Relaxed structures: amorphous Ta64Hf26La10 oxide

A learned potential made each cell by melting and quenching, and DFT then relaxed it at 0 K.

A cell of the glass, with its volume free (Hf8La3O68Ta19), relaxed in r2SCAN+rVV10:
98
Lattice="10.8843 0 0 0 10.8843 0 0 0 10.8843" pbc="T T T"
O 0.298 4.727 0.026
Ta 2.973 0.656 0.139
O 9.784 1.357 0.051
Hf 9.523 7.986 0.106
O 8.543 6.228 0.189
O 8.104 3.93 0.402
O 5.617 6.353 0.394
O 3.035 9.537 0.369
La 3.231 4.491 0.832
Ta 9.712 5.018 1.148
Ta 8.244 2.06 1.187
O 5.54 3.895 1.212
O 10.584 6.812 1.542
O 10.353 9.421 1.496
O 1.537 0.643 1.727
O 4.047 1.066 1.835
O 9.87 3.075 1.92
O 4.396 8.05 1.87
O 7.935 8.291 1.87
O 8.101 0.306 2.053
O 1.715 3.041 2.386
Hf 6.205 7.175 2.401
O 2.196 5.665 2.484
O 1.674 8.266 2.627
O 7.269 2.663 2.687
O 7.312 5.485 2.72
Ta 0.993 10.041 2.683
Ta 8.848 9.711 2.798
Ta 6.037 4.1 3.091
O 10.181 5.106 3.082
Ta 3.018 1.728 3.238
O 3.965 3.469 3.258
Ta 0.737 6.559 3.297
O 4.883 5.79 3.385
Ta 0.205 3.335 3.538
O 2.704 10.328 3.684
Hf 3.558 8.478 3.812
O 10.436 10.471 3.802
O 5.699 8.316 3.998
O 10.276 7.771 4.164
O 6.015 0.191 4.471
O 1.388 1.902 4.463
O 1.058 4.812 4.545
Hf 3.192 5.104 4.545
O 8.047 9.336 4.475
O 9.825 2.462 4.621
O 2.358 7.021 4.605
O 6.005 3.448 4.869
O 3.84 1.563 5.035
Ta 5.861 1.656 5.639
Hf 6.129 9.487 5.692
Ta 9.274 8.319 5.767
O 4.103 8.687 5.85
O 2.929 3.76 6.041
O 7.746 1.564 6.127
O 4.192 5.815 6.23
O 8.397 6.761 6.166
Ta 2.209 1.794 6.347
Ta 9.336 2.517 6.495
O 8.879 4.256 6.494
O 2.064 10.88 6.589
O 0.404 2.355 6.946
O 10.649 8.442 6.914
O 7.908 9.348 6.871
O 5.454 0.284 6.989
O 5.448 2.816 7.294
Ta 4.134 7.377 7.422
O 5.925 8.17 7.511
Hf 3.994 4.195 7.776
O 2.096 7 7.785
Hf 8.78 5.755 7.854
O 2.958 2.282 8.035
O 10.238 0.006 8.298
La 1.343 9.543 8.274
O 10.634 5.36 8.425
O 9.037 2.332 8.46
O 7.176 0.059 8.696
O 4.672 6.032 8.658
O 7.311 4.959 8.846
Ta 7.209 8.962 8.8
Hf 5.749 1.539 8.881
O 8.473 7.55 8.929
O 3.633 8.611 8.881
O 2.37 4.573 9.099
Ta 1.279 6.174 9.24
Ta 8.946 0.61 9.402
La 0.775 2.644 9.392
O 5.185 3.596 9.645
O 1.519 0.411 9.841
O 4.449 0.55 9.857
O 0.284 7.749 9.866
O 5.904 8.685 10.146
O 8.605 9.664 10.22
O 7.159 1.677 10.545
Ta 6.448 4.782 10.512
O 2.727 6.712 10.632
Ta 4.086 8.081 10.745
O 2.598 2.502 10.836

A cell of the glass, with its volume free (Hf8La3O68Ta19), relaxed in r2SCAN+rVV10:
98
Lattice="11.0002 0 0 0 11.0002 0 0 0 11.0002" pbc="T T T"
Ta 1.705 0.106 0.158
O 9.401 8.945 0.276
O 7.077 7.515 0.371
O 1.021 4.293 0.494
O 10.116 6.301 0.532
Ta 7.979 5.536 0.741
Ta 0.045 8.153 0.741
O 4.154 3.524 0.83
O 3.536 10.548 0.774
O 1.814 1.777 0.869
Ta 5.341 10.841 0.978
O 9.379 1.58 1.052
Ta 5.99 3.046 1.163
O 7.489 10.44 1.191
O 0.949 9.751 1.329
O 6.33 5.028 1.472
O 9.184 4.368 1.713
Ta 0.108 5.16 1.825
Hf 2.594 3.332 1.969
Ta 7.473 8.649 1.997
O 5.582 9.215 2.004
O 4.976 1.356 2.2
O 8.206 6.74 2.37
O 0.536 7.112 2.396
O 2.048 5.252 2.532
O 7.174 2.689 2.563
Hf 9.261 2.421 2.803
O 9.237 9.169 2.868
O 0.05 3.658 3.107
O 2.491 1.713 3.435
O 10.87 0.967 3.453
O 4.149 3.526 3.46
O 2.999 8.376 3.679
O 6.871 8.149 3.817
O 8.47 0.75 3.91
Ta 1.934 6.883 3.885
Ta 4.449 1.509 4.158
Ta 9.753 10.405 4.172
Ta 7.72 6.436 4.35
O 5.728 0.209 4.409
O 9.514 5.823 4.493
O 6.362 5.169 4.595
O 3.61 6.035 4.574
O 8.988 3.296 4.692
Ta 1.344 0.978 4.847
O 1.171 5.309 4.918
La 4.806 9.066 4.961
Ta 10.63 4.346 5.132
Ta 4.548 4.553 5.092
O 0.522 10.292 5.074
O 0.789 7.716 5.159
O 3.29 0.355 5.33
O 5.353 2.627 5.408
O 0.373 2.484 5.491
O 8.923 9.754 5.725
La 7.508 1.921 5.768
O 3.017 3.463 6.021
O 7.776 7.18 6.035
O 4.586 7.56 6.615
O 1.529 0.997 6.937
O 10.709 4.262 7.029
O 4.764 4.839 7.046
O 7.074 0.048 7.085
O 9.554 1.058 7.146
Hf 0.728 8.074 7.072
O 2.35 9.298 7.074
O 8.079 4.672 7.405
Hf 0.065 2.333 7.578
Ta 8.839 10.289 7.63
O 4.813 10.364 7.638
Ta 3.02 10.89 7.631
O 2.122 6.73 7.781
Ta 3.439 3.462 7.869
Hf 8.268 6.657 7.877
O 10.282 6.817 7.886
O 10.523 9.515 7.88
Ta 4.122 6.601 8.112
O 4.261 1.801 8.245
O 6.931 2.45 8.292
O 1.676 3.172 8.537
O 7.836 8.648 8.487
O 6.208 6.555 8.577
Hf 6.049 0.652 8.749
Ta 8.131 3.703 9.013
O 3.438 4.944 9.113
O 9.842 3.023 9.151
O 8.153 0.187 9.34
La 0.766 5.414 9.268
O 2.537 10.963 9.417
O 4.237 7.833 9.525
Hf 6.19 8.211 9.702
O 8.399 5.601 9.787
O 5.709 10.137 10.149
O 0.031 0.193 10.242
O 1.011 7.7 10.291
O 7.38 3.652 10.836
O 5.958 1.491 10.885
Hf 9.181 10.998 10.999

A cell of the glass, with its volume free (Hf8La3O68Ta19), relaxed in r2SCAN+rVV10:
98
Lattice="11.0087 0 0 0 11.0087 0 0 0 11.0087" pbc="T T T"
O 10.493 2.197 0.116
O 7.319 7.573 0.249
Ta 9.555 3.811 0.328
O 5.331 5.504 0.53
Ta 0.621 6.215 0.545
O 10.295 7.497 0.595
O 8.602 5.582 1.099
Ta 7.818 10.991 1.128
O 2.608 5.499 1.266
O 0.069 4.559 1.439
La 5.315 8.662 1.436
O 2.066 9.32 1.712
Ta 2.659 0.242 1.757
O 6.816 1.476 1.786
Hf 8.761 7.54 1.938
O 8.982 3.143 2.033
O 4.385 10.74 1.982
O 7.779 9.429 2.2
O 1.013 6.997 2.44
O 9.066 0.748 2.627
O 2.759 1.978 2.587
O 6.653 7.003 2.746
O 10.263 8.897 2.855
O 0.959 0.109 3.09
La 0.21 2.646 3.078
O 6.908 4.181 3.091
Hf 2.598 5.91 3.242
O 3.963 7.595 3.153
Ta 7.603 2.4 3.277
Ta 1.162 8.781 3.259
O 4.354 4.818 3.635
O 9.075 6.488 3.621
O 1.847 4.266 3.89
Ta 6.087 5.659 3.878
Hf 9.642 10.447 4.014
O 5.63 2.24 4.2
O 2.782 9.818 4.225
Hf 3.49 2.938 4.373
O 9.111 2.99 4.541
O 2.041 7.435 4.7
O 7.614 0.943 4.79
O 5.383 9.704 4.814
Ta 3.974 8.364 4.929
O 1.651 2.152 5.04
O 10.548 0.856 5.143
O 0.494 9.593 5.059
Ta 1.726 0.279 5.193
O 3.769 0.922 5.171
Ta 5.673 0.542 5.269
O 5.063 6.827 5.316
O 7.221 5.498 5.417
O 8.509 9.576 5.365
Ta 9.079 6.37 5.502
O 10.674 7.352 5.521
Ta 9.277 2.011 6.207
O 3.865 3.665 6.256
O 9.806 5.02 6.529
Ta 1.036 8.024 6.696
O 3.098 8.271 6.71
O 8.262 7.5 6.856
O 1.918 10.897 6.966
O 5.896 0.437 7.09
O 7.814 2.93 7.103
Ta 8.9 9.4 7.21
O 10.606 2.677 7.254
O 9.104 0.413 7.424
La 6.101 6.381 7.408
O 0.873 6.469 7.605
O 10.638 8.974 7.644
Ta 3.508 3.401 8.104
O 1.733 3.988 8.077
Hf 10.911 4.582 8.147
O 5.541 8.578 8.113
O 3.277 1.601 8.36
O 5.496 3.668 8.44
O 4.078 6.175 8.677
O 7.846 9.507 8.712
O 1.876 9.147 8.805
Ta 7.24 3.194 8.905
Hf 3.684 8.254 8.852
Hf 6.11 10.48 8.929
Ta 2.25 0.027 9.004
O 0.473 0.585 9.069
O 7.415 5.439 9.104
O 9.304 3.303 9.247
O 7.287 1.365 9.335
O 4.117 10.266 9.305
Hf 9.725 1.21 9.457
O 3.468 3.962 10.029
O 10.603 5.185 10.116
O 1.862 6.603 10.183
Ta 3.613 5.714 10.609
O 4.144 7.721 10.736
O 2.358 0.494 10.936
O 7.531 3.691 10.882
O 9.147 10.938 10.85
Ta 7.101 5.735 10.957
O 6.415 10.364 10.98

A cell of the glass, with its volume free (Hf8La3O68Ta19), relaxed in r2SCAN+rVV10:
98
Lattice="10.9869 0 0 0 10.9869 0 0 0 10.9869" pbc="T T T"
O 6.996 6.854 0.13
O 1.428 0.234 0.175
O 8.786 2.381 0.167
O 2.65 4.491 0.21
O 9.597 7.572 0.166
O 4.758 2.275 0.275
O 3.823 7.453 0.31
Ta 3.294 1.023 0.494
La 7.655 9.255 0.458
O 4.237 10.551 0.906
O 9.439 10.767 1.038
O 4.888 5.08 1.107
Ta 0.297 10.003 1.394
Ta 10.645 6.559 1.474
O 7.123 1.746 1.949
Hf 9.322 1.67 1.949
Ta 3.134 5.453 1.863
O 1.495 6.425 1.904
Hf 6.112 6.493 1.934
O 5.947 8.632 1.906
Hf 3.85 8.833 1.96
O 2.638 1.773 2.111
O 2.008 9.584 2.12
O 10.898 2.852 2.173
O 10.729 8.385 2.27
O 7.477 5.189 2.359
O 10.967 0.442 2.781
O 3.974 6.892 2.84
O 9.907 5.828 3.013
O 8.198 8.777 3.092
Ta 1.182 1.935 3.279
O 3.253 4.257 3.279
O 4.945 2.219 3.747
O 8.603 2.64 3.708
O 4.455 9.2 3.871
Ta 6.737 1.822 3.97
Hf 8.373 4.733 4.028
O 6.182 7.104 3.989
O 6.719 10.959 3.998
Ta 6.598 8.943 4.105
O 1.044 3.437 4.45
O 6.482 4.014 4.628
La 9.9 8.173 4.638
Ta 4.546 3.953 4.756
O 1.461 0.886 4.851
Hf 3.956 7.648 5.184
O 4.312 5.692 5.343
O 1.954 7.835 5.284
O 8.428 6.28 5.36
O 7.874 8.88 5.698
O 9.74 4.382 5.796
O 10.552 10.023 5.828
O 6.995 1.853 5.959
O 5.487 8.709 6.08
O 3.876 3.046 6.202
Ta 0.528 3.77 6.218
O 1.526 5.314 6.377
Ta 0.462 0.475 6.479
O 10.254 1.964 6.455
O 4.595 0.641 7.078
O 1.541 2.384 7.123
Ta 8.978 5.663 7.144
Hf 1.568 7.179 7.133
O 10.376 7.084 7.229
O 3.547 7.576 7.322
Ta 6.831 8.702 7.394
O 2.163 10.982 7.443
Ta 6.31 1.312 7.58
O 7.308 6.791 7.626
Ta 3.305 1.888 7.753
O 6.981 10.564 7.751
O 8.012 4.328 8.061
O 10.881 4.42 8.171
O 0.736 8.761 8.27
O 10.917 0.335 8.507
O 5.032 2.572 8.582
La 9.701 2.355 8.86
O 2.867 3.677 8.851
O 5.594 8.376 8.898
O 8.635 8.914 8.874
O 7.451 1.853 9.032
O 2.121 6.417 9.097
O 9.15 6.237 9.159
O 5.011 5.794 9.263
Ta 3.875 7.534 9.328
Ta 10.115 7.949 9.252
Ta 1.497 10.391 9.271
O 2.97 1.014 9.537
Hf 7.103 5.702 9.492
O 2.984 9.228 9.533
Ta 1.202 4.464 9.71
Hf 4.456 4.048 10.126
O 0.602 2.827 10.182
O 6.552 3.947 10.379
O 0.235 9.246 10.522
O 6.606 0.211 10.737
Ta 6.859 2.004 10.977
O 0.079 5.42 10.967

A cell of the glass, with its volume free (Hf7La3O71Ta21), relaxed in r2SCAN+rVV10:
102
Lattice="11.0538 0 0 0 11.0538 0 0 0 11.0538" pbc="T T T"
Hf 8.472 2.497 0.03
O 6.533 7.145 0.145
O 10.369 1.414 0.279
O 1.566 6.609 0.281
Ta 0.532 2.808 0.518
Ta 10.695 5.907 0.503
O 6.203 10.168 0.461
Ta 9.766 10.395 0.732
O 6.187 2.024 0.795
O 8.286 0.596 0.921
O 3.718 3.513 1.093
O 8.955 6.148 1.055
O 8.775 8.883 1.143
O 2.717 9.074 1.169
O 0.831 4.398 1.703
Ta 6.423 0.328 1.794
O 8.506 3.268 1.837
Ta 7.533 7.387 1.834
O 1.579 2.066 1.941
O 11.044 6.902 2.239
Hf 2.026 7.496 2.195
O 10.58 10.663 2.44
O 3.108 5.648 2.528
O 6.957 5.615 2.606
La 2.716 0.049 2.678
Ta 2.522 3.774 2.672
O 6.29 8.377 2.753
O 4.961 10.7 2.893
O 7.53 0.094 3.282
O 6.134 3.001 3.323
Ta 7.685 4.013 3.306
O 1.398 9.157 3.302
O 3.683 2.317 3.358
O 8.693 7.313 3.45
O 3.634 7.783 3.581
Ta 10.273 6.623 4.034
O 9.564 4.79 4.195
O 1.383 6.651 4.258
Hf 5.145 9.063 4.306
Ta 0.08 10.184 4.318
O 8.596 2.463 4.41
O 2.435 4.293 4.483
Ta 3.382 6.12 4.596
O 1.349 0.499 4.683
O 4.877 4.835 4.78
Ta 4.865 2.743 4.862
O 10.535 8.326 4.86
Hf 7.831 0.627 5.168
O 9.554 10.713 5.161
O 3.732 10.094 5.289
O 5.954 1.355 5.368
O 7.356 4.451 5.397
O 5.134 7.145 5.386
O 6.795 9.53 5.42
O 3.387 1.907 5.835
Ta 9.281 3.629 5.907
Hf 1.088 7.617 6.129
O 1.105 9.579 6.141
Ta 6.127 5.709 6.202
O 10.558 6.294 6.171
O 7.545 6.969 6.305
O 0.039 3.302 6.352
O 2.808 6.572 6.403
Hf 2.485 11.042 6.514
O 8.594 2.025 6.766
O 5.129 3.481 6.798
Ta 7.623 8.786 7.008
O 7.791 10.781 7.339
O 9.023 4.707 7.447
O 10.604 0.03 7.638
O 1.838 1.675 7.709
Ta 3.783 2.464 7.699
O 9.42 8.344 7.729
O 4.144 0.515 7.793
O 2.657 4.008 8.028
O 5.694 5.878 8.035
Ta 0.757 3.191 8.148
Ta 9.951 6.317 8.12
O 0.758 7.603 8.122
Ta 9.075 0.882 8.317
O 6.411 8.691 8.332
O 0.372 5.067 8.573
O 1.856 10.116 8.572
Hf 10.968 9.487 8.74
O 10.189 2.411 8.883
O 8.185 6.343 9.024
La 2.674 6.223 9.162
La 5.753 10.812 9.339
O 7.635 1.504 9.51
O 4.688 2.438 9.469
O 3.609 8.335 9.641
O 9.329 10.453 9.733
Ta 6.585 5.914 9.81
O 10.356 6.901 9.997
O 1.556 2.963 10.084
O 4.719 5.196 10.302
Ta 2.576 9.679 10.385
O 7.027 4.158 10.549
O 3.628 0.074 10.694
O 0.473 9.75 10.776
Ta 5.114 3.426 10.965
O 10.141 4.053 10.991

A cell of the glass, with its volume free (Hf8La3O68Ta19), relaxed in r2SCAN+rVV10:
98
Lattice="11.0758 0 0 0 11.0758 0 0 0 11.0758" pbc="T T T"
O 8.068 0.683 0.127
O 10.948 2.229 0.174
O 8.87 8.029 0.172
La 8.665 3.439 0.377
O 6.607 7.234 0.479
O 3.271 7.222 0.795
O 4.375 1.088 0.9
Ta 4.522 3.16 0.944
Hf 0.887 3.756 1.031
O 2.901 4.135 0.966
O 6.192 3.831 1.114
O 0.749 8.497 1.263
O 1.666 0.237 1.46
O 10.031 10.179 1.561
O 8.623 5.566 1.747
Ta 8.32 0.105 1.859
Ta 8.118 7.337 1.921
O 0.755 5.744 2.006
Ta 2.068 7.136 2.103
O 4.996 9.707 2.269
O 10.322 3.722 2.352
Ta 0.774 10.196 2.433
O 6.627 0.862 2.471
O 7.612 9.444 2.563
Ta 4.811 0.464 2.714
O 9.141 1.513 2.698
O 4.246 2.436 2.902
O 1.495 2.659 2.935
O 9.645 7.552 2.975
O 2.111 8.853 3.165
Hf 10.176 5.511 3.38
O 3.058 6.221 3.434
O 6.857 7.206 3.426
Hf 10.717 2.234 3.789
O 0.061 0.158 3.866
O 3.212 0.188 3.929
Ta 6.133 9.01 3.93
Ta 2.814 2.334 4.336
O 4.515 8.171 4.371
O 8.434 5.218 4.478
O 0.302 6.683 4.646
O 5.76 10.792 4.607
O 10.698 3.987 4.886
O 5.519 5.655 5.034
Hf 2.992 9.334 5.014
O 2.918 4.118 5.074
Ta 3.707 5.878 5.176
O 1.443 1.671 5.418
Ta 7.336 6.369 5.377
O 4.376 1.952 5.519
O 1.004 9.416 5.502
O 9.883 1.693 5.661
O 6.867 8.467 5.694
Ta 10.838 7.914 5.911
O 9.02 7.322 6.006
O 2.729 7.453 5.974
Hf 11.06 0.091 6.113
Ta 5.074 0.561 6.527
O 9.726 9.627 6.454
O 4.055 10.063 6.515
Ta 10.075 3.472 6.711
O 7.156 5.79 7.122
O 8.264 3.417 7.171
O 3.61 5.526 7.154
O 10.305 5.238 7.265
O 6.774 0.597 7.351
O 5.315 3.472 7.487
O 0.578 7.491 7.519
Hf 8.105 8.714 7.495
O 0.828 0.228 7.784
O 0.305 2.871 7.935
Ta 2.413 6.82 7.927
O 4.058 1.094 8.038
La 2.92 3.324 8.023
Ta 6.786 4.1 8.276
O 9.016 7.406 8.702
O 1.601 5.356 8.797
O 6.544 8.119 8.829
O 9.314 1.474 8.944
O 8.325 10.096 8.882
O 3.445 7.8 8.999
Ta 7.58 0.721 9.188
Hf 10.565 5.876 9.153
Hf 0.209 1.248 9.443
O 7.128 2.686 9.55
O 6.071 5.476 9.487
O 2.186 1.796 9.746
O 8.585 5.172 9.705
Ta 7.404 6.777 9.849
O 5.751 0.055 9.862
Ta 3.915 0.819 9.988
O 0.337 7.517 9.998
O 10.937 10.426 10.093
O 4.448 2.832 10.157
O 3.163 10.28 10.362
La 4.735 8.688 10.682
O 10.861 4.742 10.764
Ta 10.587 8.856 10.926
